Relaxed structures: Pmc21 ScAlN2(110) [wurtzite (10-10)] on Fm-3m CaO(100)

2 cells of ScAlN2(110) on 6 of CaO(100), with [1-10] along [011]; the film is strained by +3.0% and −0.1% in the plane and −1.3% along its normal. The learned potential PET-MAD placed the film on the substrate, for up to three pairs of terminations. DFT then relaxed up to 6 Å on each side of the interface, with the rest of the substrate held and the rest of the film rigid, and the same atoms of each slab alone.

The interface (28 Al, 48 Ca, 56 N, 48 O and 28 Sc atoms), relaxed in r2SCAN+rVV10:
208
Lattice="6.7783 0 0 0 10.1675 0 0 0 50.4" pbc="T T F"
Ca 1.696 1.692 6.67
Ca 5.085 1.692 6.67
O -0.001 3.386 6.701
O 3.389 3.386 6.701
Ca 1.696 5.081 6.67
Ca 5.085 5.081 6.67
O -0.001 6.775 6.701
O 3.389 6.775 6.701
Ca 1.696 8.47 6.67
Ca 5.085 8.47 6.67
O -0.001 10.165 6.701
O 3.389 10.165 6.701
O 1.694 1.694 9.046
O 5.083 1.694 9.046
Ca 0.001 3.388 9.036
Ca 3.39 3.388 9.036
O 1.694 5.084 9.046
O 5.083 5.084 9.046
Ca 0.001 6.777 9.036
Ca 3.39 6.777 9.036
O 1.694 8.473 9.046
O 5.083 8.473 9.046
Ca 0.001 10.166 9.036
Ca 3.39 10.166 9.036
O 0 0 11.428
O 3.389 0 11.428
Ca 1.695 1.695 11.428
Ca 5.084 1.695 11.428
O 0 3.389 11.428
O 3.389 3.389 11.428
Ca 1.695 5.084 11.428
Ca 5.084 5.084 11.428
O 0 6.778 11.428
O 3.389 6.778 11.428
Ca 1.695 8.473 11.428
Ca 5.084 8.473 11.428
Ca 0 0 13.824
Ca 3.389 0 13.824
O 1.695 1.695 13.824
O 5.084 1.695 13.824
Ca 0 3.389 13.824
Ca 3.389 3.389 13.824
O 1.695 5.084 13.824
O 5.084 5.084 13.824
Ca 0 6.778 13.824
Ca 3.389 6.778 13.824
O 1.695 8.473 13.824
O 5.084 8.473 13.824
O 0 0 16.221
O 3.389 0 16.221
Ca 1.695 1.695 16.221
Ca 5.084 1.695 16.221
O 0 3.389 16.221
O 3.389 3.389 16.221
Ca 1.695 5.084 16.221
Ca 5.084 5.084 16.221
O 0 6.778 16.221
O 3.389 6.778 16.221
Ca 1.695 8.473 16.221
Ca 5.084 8.473 16.221
Ca 0 0 18.617
Ca 3.389 0 18.617
O 1.695 1.695 18.617
O 5.084 1.695 18.617
Ca 0 3.389 18.617
Ca 3.389 3.389 18.617
O 1.695 5.084 18.617
O 5.084 5.084 18.617
Ca 0 6.778 18.617
Ca 3.389 6.778 18.617
O 1.695 8.473 18.617
O 5.084 8.473 18.617
Ca 1.706 1.661 20.878
Ca 5.067 1.662 20.903
O 3.385 3.446 20.95
O 6.776 3.449 20.927
O 0.004 10.112 21.002
O 3.383 10.115 20.993
Ca 1.704 5.083 21.056
Ca 5.069 5.098 21.072
Ca 1.709 8.491 21.096
Ca 5.071 8.488 21.148
O 0.025 6.781 21.241
O 3.366 6.782 21.199
O 1.67 1.745 23.001
O 5.08 1.757 23.054
Ca 0.003 3.236 23.194
Ca 3.36 3.227 23.288
Ca 0.018 0.22 23.431
O 5.105 4.885 23.509
Ca 3.37 0.255 23.559
O 5.119 8.595 23.609
O 1.65 4.739 23.664
Ca 0.027 6.786 23.659
Ca 3.391 6.812 23.822
O 1.672 8.645 23.857
N 1.89 0.861 25.638
Al 1.759 4.516 25.577
Sc 5.115 4.512 25.55
Sc 5.145 9.007 25.708
Al 1.753 9.179 25.731
N 5.069 0.916 25.8
N 1.933 6.327 25.762
N 5.066 6.509 25.889
N 3.319 3.588 26.166
Al 3.419 1.623 26.443
Sc 0.148 1.567 26.519
N 0.152 3.891 26.465
N 3.323 8.656 26.567
N 0.189 8.802 26.694
Sc 0.197 6.719 26.761
Al 3.397 6.816 26.783
Sc 3.415 4.039 28.348
N 3.373 1.395 28.421
N 0.242 1.069 28.538
Al 0.112 4.244 28.477
Al 0.13 9.355 28.522
Sc 3.419 9.405 28.454
N 3.351 6.202 28.55
N 0.223 6.105 28.666
N 1.657 3.607 29.318
N 1.691 8.683 29.347
Sc 5.256 1.641 29.416
Al 1.748 1.735 29.406
N 5.261 3.78 29.422
Sc 5.204 6.708 29.446
N 5.25 8.904 29.446
Al 1.775 6.78 29.454
N 1.731 1.256 31.286
Sc 1.77 4.181 31.303
Al 5.247 4.259 31.344
N 1.731 6.34 31.286
Sc 1.77 9.265 31.303
Al 5.247 9.343 31.344
N 5.345 1.068 31.407
N 5.345 6.151 31.407
N 0.01 3.593 32.194
N 0.01 8.677 32.194
Sc 3.582 1.644 32.297
Al 0.114 1.71 32.258
N 3.619 3.815 32.315
Sc 3.582 6.728 32.297
Al 0.114 6.794 32.258
N 3.619 8.899 32.315
N 0.106 1.256 34.144
N 0.106 6.34 34.144
Sc 0.145 4.181 34.161
Al 3.622 4.259 34.203
Sc 0.145 9.265 34.161
Al 3.622 9.343 34.203
N 3.72 1.068 34.265
N 3.72 6.151 34.265
Al 5.267 1.71 35.116
N 5.163 3.593 35.052
Al 5.267 6.794 35.116
N 5.163 8.677 35.052
Sc 1.957 1.644 35.155
N 1.994 3.815 35.173
Sc 1.957 6.728 35.155
N 1.994 8.899 35.173
N 5.259 1.256 37.002
Sc 5.298 4.181 37.019
N 5.259 6.34 37.002
Sc 5.298 9.265 37.019
N 2.095 1.068 37.123
Al 1.997 4.259 37.061
N 2.095 6.151 37.123
Al 1.997 9.343 37.061
N 3.538 3.593 37.91
N 3.538 8.677 37.91
Sc 0.333 1.644 38.013
Al 3.642 1.71 37.974
N 0.369 3.815 38.031
Sc 0.333 6.728 38.013
Al 3.642 6.794 37.974
N 0.369 8.899 38.031
N 3.605 1.252 39.848
N 3.605 6.336 39.848
Al 0.346 4.244 39.914
Sc 3.643 4.17 39.888
Al 0.346 9.328 39.914
Sc 3.643 9.254 39.888
N 0.434 1.059 39.993
N 0.434 6.143 39.993
Sc 5.425 1.633 40.829
Al 2.001 1.722 40.79
N 1.877 3.594 40.778
N 5.509 3.78 40.847
Sc 5.425 6.717 40.829
Al 2.001 6.806 40.79
N 1.877 8.678 40.778
N 5.509 8.863 40.847
N 2.006 1.256 42.698
N 2.006 6.34 42.698
N 5.537 1.019 42.847
Sc 1.984 4.163 42.79
Al 5.481 4.191 42.794
N 5.537 6.103 42.847
Sc 1.984 9.247 42.79
Al 5.481 9.274 42.794
Al 0.34 1.82 43.279
Al 0.34 6.904 43.279
N 3.845 3.652 43.541
N 3.845 8.736 43.541
N 0.235 3.556 43.632
N 0.235 8.64 43.632
Sc 3.793 1.693 43.738
Sc 3.793 6.777 43.738

The strained slab of Pmc21 ScAlN2(110) [wurtzite (10-10)] alone (28 Al, 56 N and 28 Sc atoms), relaxed in r2SCAN+rVV10:
112
Lattice="6.7783 0 0 0 10.1675 0 0 0 32" pbc="T T F"
Sc 5.083 4.239 6.921
Sc 5.083 9.322 6.921
N 1.861 1.012 7.039
N 1.861 6.095 7.039
N 5.021 1.1 7.137
N 5.021 6.184 7.137
Al 1.755 4.357 7.381
Al 1.755 9.441 7.381
N 3.342 3.559 7.807
N 3.342 8.643 7.807
Sc 0.106 1.615 7.87
Al 3.391 1.653 7.872
Sc 0.106 6.699 7.87
Al 3.391 6.737 7.872
N 0.088 3.784 7.959
N 0.088 8.868 7.959
N 3.368 1.234 9.816
Sc 3.458 4.176 9.819
N 3.368 6.318 9.816
Sc 3.458 9.26 9.819
N 0.22 1.056 9.883
Al 0.097 4.265 9.865
N 0.22 6.14 9.883
Al 0.097 9.349 9.865
Al 1.752 1.705 10.742
N 1.666 3.605 10.664
Al 1.752 6.789 10.742
N 1.666 8.688 10.664
Sc 5.235 1.626 10.762
N 5.271 3.792 10.81
Sc 5.235 6.71 10.762
N 5.271 8.876 10.81
N 1.724 1.255 12.626
Sc 1.763 4.18 12.643
N 1.724 6.339 12.626
Sc 1.763 9.264 12.643
N 5.337 1.067 12.747
Al 5.239 4.258 12.685
N 5.337 6.15 12.747
Al 5.239 9.342 12.685
N 0.003 3.592 13.534
N 0.003 8.676 13.534
Sc 3.575 1.643 13.637
Al 0.106 1.709 13.598
Sc 3.575 6.727 13.637
Al 0.106 6.793 13.598
N 3.612 3.814 13.655
N 3.612 8.898 13.655
N 0.099 1.255 15.484
Sc 0.138 4.18 15.501
Al 3.615 4.258 15.543
N 0.099 6.339 15.484
Sc 0.138 9.264 15.501
Al 3.615 9.342 15.543
N 3.712 1.067 15.605
N 3.712 6.15 15.605
N 5.156 3.592 16.392
N 5.156 8.676 16.392
Sc 1.95 1.643 16.495
Al 5.26 1.709 16.456
N 1.987 3.814 16.514
Sc 1.95 6.727 16.495
Al 5.26 6.793 16.456
N 1.987 8.898 16.514
N 5.252 1.255 18.342
N 5.252 6.339 18.342
Sc 5.291 4.18 18.359
Al 1.99 4.258 18.401
Al 1.99 9.342 18.401
Sc 5.291 9.264 18.359
N 2.087 1.067 18.463
N 2.087 6.15 18.463
N 3.531 3.592 19.25
N 3.531 8.676 19.25
Al 3.635 1.709 19.314
Al 3.635 6.793 19.314
Sc 0.325 1.643 19.353
N 0.362 3.814 19.372
Sc 0.325 6.727 19.353
N 0.362 8.898 19.372
N 3.598 1.251 21.189
Sc 3.636 4.169 21.228
N 3.598 6.335 21.189
Sc 3.636 9.252 21.228
N 0.427 1.058 21.333
Al 0.339 4.243 21.255
N 0.427 6.141 21.333
Al 0.339 9.327 21.255
Al 1.994 1.721 22.13
N 1.87 3.593 22.118
Al 1.994 6.805 22.13
N 1.87 8.677 22.118
Sc 5.418 1.632 22.169
N 5.502 3.779 22.187
Sc 5.418 6.716 22.169
N 5.502 8.862 22.187
N 1.998 1.255 24.038
N 1.998 6.339 24.038
Sc 1.976 4.162 24.131
Al 5.474 4.19 24.134
Sc 1.976 9.246 24.131
Al 5.474 9.273 24.134
N 5.53 1.018 24.187
N 5.53 6.101 24.187
Al 0.333 1.819 24.619
Al 0.333 6.903 24.619
N 3.838 3.651 24.881
N 3.838 8.734 24.881
N 0.228 3.555 24.972
N 0.228 8.639 24.972
Sc 3.785 1.692 25.079
Sc 3.785 6.776 25.079
